Relaxed structures: P-3m1 HfTe2(0001) on Pm-3n Mo3Si(111)

3 cells of HfTe2(0001) on 1 of Mo3Si(111), with [01-10] along [10-1]; the film is strained by +0.6% and +0.6% in the plane and −0.5% along its normal. The learned potential PET-MAD placed the film on the substrate, for up to three pairs of terminations. DFT then relaxed up to 6 Å on each side of the interface, with the rest of the substrate held and the rest of the film rigid, and the same atoms of each slab alone.

The interface (6 Hf, 27 Mo, 9 Si and 12 Te atoms), relaxed in r2SCAN+rVV10:
54
Lattice="6.9077 0 0 -3.4538 5.9822 0 0 0 38.4" pbc="T T F"
Si 3.453 5.977 7.447
Mo 4.218 0.443 8.076
Mo 1.747 2.107 8.081
Mo 4.412 3.428 8.076
Si 0 3.987 8.733
Mo 1.75 0.071 9.346
Mo 5.972 1.476 9.345
Mo 2.645 4.432 9.349
Si 3.458 1.994 10.113
Mo 0.853 2.493 10.789
Mo -1.719 3.996 10.792
Mo 0.869 5.473 10.79
Si 0.002 0.001 11.472
Mo 2.591 0.489 12.183
Mo 5.19 1.998 12.182
Mo 2.582 3.493 12.184
Si 0 3.988 12.89
Mo 5.181 0 13.595
Mo 0.864 1.496 13.595
Mo -2.59 4.487 13.595
Si 3.454 1.993 14.259
Mo -0.858 2.49 15.011
Mo 1.723 3.994 15.008
Mo -0.868 5.479 15.01
Si -3.451 5.98 15.73
Mo 4.325 0.509 16.353
Mo 1.736 1.985 16.355
Mo 4.306 3.485 16.355
Si 0.002 3.987 17.156
Mo -0.786 1.525 17.814
Mo 2.528 4.532 17.816
Mo -1.736 5.901 17.815
Si 3.455 1.991 18.253
Mo 1.001 2.485 19.223
Mo -1.793 3.873 19.216
Mo 0.808 5.609 19.223
Te -3.45 5.98 20.36
Te 3.457 1.997 20.982
Te 0 3.99 21.235
Hf 4.915 0.067 22.644
Hf 1.054 1.692 22.647
Hf 4.399 4.234 22.65
Te -1.206 2.148 24.324
Te 2.2 3.864 24.32
Te -0.987 5.959 24.331
Te 0.004 0.003 27.55
Te 3.458 1.997 27.55
Te 0.004 3.991 27.55
Hf 1.158 1.993 29.286
Hf -2.296 3.987 29.286
Hf 1.158 5.981 29.286
Te 2.306 0.003 31.029
Te -1.148 1.997 31.029
Te 2.306 3.991 31.029

The strained slab of P-3m1 HfTe2(0001) alone (6 Hf and 12 Te atoms), relaxed in r2SCAN+rVV10:
18
Lattice="6.9077 0 0 -3.4538 5.9822 0 0 0 24" pbc="T T F"
Te 3.458 1.991 6.87
Te 0.005 3.985 6.869
Te -3.449 5.979 6.87
Hf 1.157 1.987 8.609
Hf -2.295 3.979 8.613
Hf 1.157 5.976 8.612
Te 2.307 0 10.348
Te -1.144 1.994 10.347
Te 2.309 3.988 10.346
Te 3.462 1.991 13.652
Te 0.009 3.985 13.652
Te -3.445 5.979 13.652
Hf 1.163 1.986 15.388
Hf -2.291 3.98 15.388
Hf 1.163 5.974 15.388
Te -1.143 1.991 17.131
Te 2.311 3.985 17.131
Te -1.143 5.979 17.131

The interface (6 Hf, 27 Mo, 9 Si and 12 Te atoms), relaxed in r2SCAN+rVV10:
54
Lattice="6.9077 0 0 -3.4538 5.9822 0 0 0 38.4" pbc="T T F"
Mo 4.062 0.453 7.208
Mo 1.827 2.23 7.208
Mo 4.481 3.285 7.209
Si 0.001 3.985 7.746
Mo 1.728 0.102 8.409
Mo 5.956 1.443 8.41
Mo 2.683 4.436 8.411
Si 3.456 1.995 9.25
Mo 0.835 2.492 9.822
Mo -1.711 4.013 9.825
Mo 0.878 5.458 9.821
Si 0.002 0.001 10.512
Mo 2.586 0.483 11.236
Mo 5.198 1.996 11.236
Mo 2.58 3.501 11.236
Si 0.002 3.99 11.947
Mo 5.181 0 12.64
Mo 0.864 1.496 12.64
Mo -2.59 4.487 12.64
Si 3.454 1.994 13.345
Mo -0.87 2.5 14.048
Mo 1.726 3.986 14.048
Mo -0.86 5.49 14.048
Si 0.001 0.004 14.796
Mo 4.312 0.513 15.442
Mo 1.74 1.992 15.442
Mo 4.301 3.486 15.442
Si -0.003 3.993 16.157
Mo -0.798 1.584 16.874
Mo 2.485 4.512 16.879
Mo -1.696 5.891 16.884
Si 3.453 2 17.512
Mo 0.978 2.559 18.242
Mo -1.738 3.863 18.245
Mo 0.744 5.567 18.244
Si 6.897 0.014 18.667
Te 4.536 0.035 21.006
Te 1.104 2.08 21.013
Te -2.315 4.035 21.008
Hf 2.261 0.055 22.798
Hf 5.708 2.051 22.793
Hf 2.261 4.048 22.794
Te 6.864 0.058 24.482
Te 3.408 2.053 24.492
Te -0.043 4.043 24.502
Te 4.556 0.064 27.753
Te 1.102 2.058 27.753
Te 4.556 4.052 27.753
Hf 2.257 0.059 29.489
Hf 5.71 2.054 29.489
Hf 2.257 4.048 29.489
Te 6.858 0.064 31.232
Te 3.404 2.058 31.232
Te -0.05 4.052 31.232
